Relaxed structures from a DFT study of Al at the Σ19 (116)[1-10] symmetric tilt grain boundary in bcc Mo

They can include metastable forms and reference structures, such as a clean host or a free molecule. Learned potentials proposed many of the starting structures, and made any amorphous part.

A slab (AlMo107), relaxed in r2SCAN with the first 14 atoms held:
108
Lattice="4.4559 6.867 0 -4.4559 6.867 0 0 0 39.98" pbc="T T F"
Mo -1.113 6.954 18.646
Mo 3.343 6.954 18.646
Mo 1.115 4.88 19.193
Mo 1.115 11.747 19.193
Mo -1.113 2.616 19.312
Mo -1.113 9.483 19.312
Mo 1.115 2.745 20.704
Mo -1.113 4.949 20.741
Mo 1.115 9.612 20.704
Mo -1.113 11.816 20.741
Mo -3.341 7.062 21.288
Mo 1.115 7.062 21.288
Mo -1.113 2.389 22.086
Mo -1.113 9.256 22.086
Al -1.113 10.924 6.404
Mo -1.113 4.092 6.507
Mo 1.218 2.062 6.972
Mo 1.012 8.929 6.972
Mo -1.113 6.5 7.452
Mo 3.343 6.573 7.459
Mo 1.093 4.417 7.824
Mo 1.137 11.284 7.824
Mo -1.113 2.307 8.265
Mo -1.113 9.118 8.342
Mo -3.362 6.998 8.81
Mo 1.136 6.998 8.81
Mo -1.113 11.711 9.32
Mo -1.113 4.847 9.392
Mo 1.109 2.665 9.904
Mo 1.121 9.532 9.904
Mo -1.113 7.355 10.405
Mo 3.343 7.368 10.418
Mo -3.346 5.19 10.894
Mo 1.12 5.19 10.894
Mo -1.113 3.001 11.391
Mo -1.113 9.877 11.395
Mo -3.338 7.704 11.908
Mo 1.113 7.704 11.908
Mo -1.113 5.538 12.436
Mo 3.343 5.55 12.414
Mo 1.117 3.383 12.957
Mo 1.114 10.25 12.957
Mo -1.113 8.074 13.433
Mo 3.343 8.078 13.447
Mo -3.342 5.919 13.981
Mo 1.117 5.919 13.981
Mo -1.113 3.742 14.467
Mo -1.113 10.61 14.47
Mo -3.341 8.431 14.959
Mo 1.115 8.431 14.959
Mo -1.113 6.265 15.51
Mo 3.343 6.263 15.507
Mo 1.115 4.111 16.025
Mo 1.115 10.978 16.025
Mo -1.113 8.768 16.445
Mo -1.113 1.899 16.451
Mo -3.341 6.627 17.092
Mo 1.115 6.627 17.092
Mo -1.113 4.5 17.546
Mo -1.113 11.368 17.546
Mo 1.116 2.259 17.933
Mo 1.114 9.126 17.933
Mo 1.115 4.636 22.432
Mo 1.115 11.503 22.432
Mo -1.113 6.748 22.876
Mo 3.343 6.748 22.875
Mo 1.115 2.021 23.543
Mo 1.115 8.888 23.543
Mo -1.113 4.237 23.96
Mo -1.113 11.104 23.96
Mo -3.341 6.386 24.46
Mo 1.115 6.386 24.46
Mo -1.113 8.545 25.034
Mo 3.343 8.545 25.033
Mo 1.115 3.864 25.512
Mo 1.115 10.731 25.512
Mo -1.113 6.035 26.004
Mo 3.343 6.035 26.003
Mo -3.341 8.193 26.545
Mo 1.115 8.193 26.545
Mo -1.113 3.505 27.028
Mo -1.113 10.372 27.028
Mo -3.341 5.666 27.539
Mo 1.115 5.666 27.539
Mo -1.113 7.826 28.076
Mo 3.343 7.826 28.076
Mo 1.115 3.127 28.585
Mo 1.115 9.994 28.585
Mo -1.113 5.306 29.096
Mo 3.343 5.306 29.096
Mo -3.341 7.477 29.574
Mo 1.115 7.477 29.574
Mo -1.113 2.789 30.084
Mo -1.113 9.656 30.084
Mo 1.115 4.957 30.584
Mo 1.115 11.823 30.584
Mo -1.113 7.116 31.166
Mo 3.343 7.116 31.166
Mo 1.115 2.428 31.706
Mo 1.115 9.295 31.706
Mo -1.113 4.548 32.184
Mo -1.113 11.415 32.185
Mo -3.341 6.636 32.557
Mo 1.115 6.636 32.557
Mo -1.113 2.053 32.983
Mo -1.113 8.92 32.983
Mo 1.115 4.29 33.48
Mo 1.115 11.157 33.48

A slab (AlMo107), relaxed in r2SCAN with the first 14 atoms held:
108
Lattice="4.4559 6.867 0 -4.4559 6.867 0 0 0 39.98" pbc="T T F"
Mo -1.113 6.954 18.646
Mo 3.343 6.954 18.646
Mo 1.115 4.88 19.193
Mo 1.115 11.747 19.193
Mo -1.113 2.616 19.312
Mo -1.113 9.483 19.312
Mo 1.115 2.745 20.704
Mo -1.113 4.949 20.741
Mo 1.115 9.612 20.704
Mo -1.113 11.816 20.741
Mo -3.341 7.062 21.288
Mo 1.115 7.062 21.288
Mo -1.113 2.389 22.086
Mo -1.113 9.256 22.086
Mo -1.113 4.17 6.501
Mo -1.113 11.037 6.501
Mo 1.115 1.926 7
Mo 1.115 8.793 7
Mo -1.113 6.516 7.424
Mo 3.343 6.516 7.424
Mo 1.115 4.426 7.796
Mo 1.115 11.293 7.796
Mo -1.113 2.308 8.276
Mo -1.113 9.175 8.276
Mo -3.341 6.995 8.816
Mo 1.115 6.995 8.816
Mo -1.113 4.836 9.398
Mo -1.113 11.703 9.398
Mo 1.115 2.668 9.898
Mo 1.115 9.535 9.898
Mo -1.113 7.356 10.407
Mo 3.343 7.356 10.407
Mo -3.341 5.184 10.885
Mo 1.115 5.184 10.885
Mo -1.113 3.006 11.396
Mo -1.113 9.872 11.396
Mo -3.341 7.705 11.908
Mo 1.115 7.705 11.908
Mo -1.113 5.544 12.441
Mo 3.343 5.544 12.441
Mo 1.115 3.383 12.954
Mo 1.115 10.25 12.954
Mo -1.113 8.072 13.437
Mo 3.343 8.072 13.437
Mo -3.341 5.914 13.975
Mo 1.115 5.913 13.975
Mo -1.113 3.741 14.47
Mo -1.113 10.608 14.47
Mo -3.341 8.428 14.96
Mo 1.115 8.428 14.96
Mo -1.113 6.263 15.511
Mo 3.343 6.263 15.511
Mo 1.115 4.11 16.024
Mo 1.115 10.977 16.024
Mo -1.113 1.898 16.448
Mo -1.113 8.765 16.448
Mo -3.341 6.626 17.088
Mo 1.115 6.626 17.088
Mo -1.113 4.5 17.548
Mo -1.113 11.367 17.548
Mo 1.115 2.259 17.934
Mo 1.115 9.126 17.935
Mo 1.115 4.638 22.434
Mo 1.115 11.504 22.431
Mo -1.112 6.749 22.874
Mo 3.343 6.749 22.874
Mo 1.115 2.023 23.543
Mo 1.115 8.889 23.548
Mo -1.112 4.239 23.96
Mo -1.113 11.106 23.96
Mo -3.341 6.389 24.467
Mo 1.115 6.39 24.459
Mo -1.111 8.548 25.027
Mo 3.342 8.548 25.027
Mo 1.115 3.865 25.516
Mo 1.115 10.729 25.515
Mo -1.109 6.037 26.001
Mo 3.34 6.037 26.001
Mo -3.341 8.193 26.538
Mo 1.115 8.192 26.562
Mo -1.114 3.511 27.03
Mo -1.111 10.378 27.03
Mo 1.115 5.67 27.54
Mo -3.341 5.675 27.552
Mo -1.106 7.832 28.062
Mo 3.337 7.832 28.062
Mo 1.115 3.132 28.577
Mo 1.115 9.997 28.588
Mo -1.112 5.309 29.093
Mo 3.342 5.309 29.093
Mo -3.341 7.473 29.556
Mo 1.115 7.457 29.633
Mo -1.121 2.795 30.085
Mo -1.104 9.662 30.085
Mo 1.115 4.934 30.593
Mo 1.115 11.832 30.597
Mo -1.14 7.131 31.133
Mo 3.37 7.131 31.133
Mo 1.115 2.387 31.654
Mo 1.115 9.321 31.686
Mo -1.067 4.59 32.193
Mo -1.158 11.457 32.193
Mo -3.341 6.624 32.557
Al 1.115 6.706 32.682
Mo -1.098 2.165 32.993
Mo -1.128 9.032 32.993
Mo 1.115 3.96 33.492
Mo 1.115 11.137 33.462
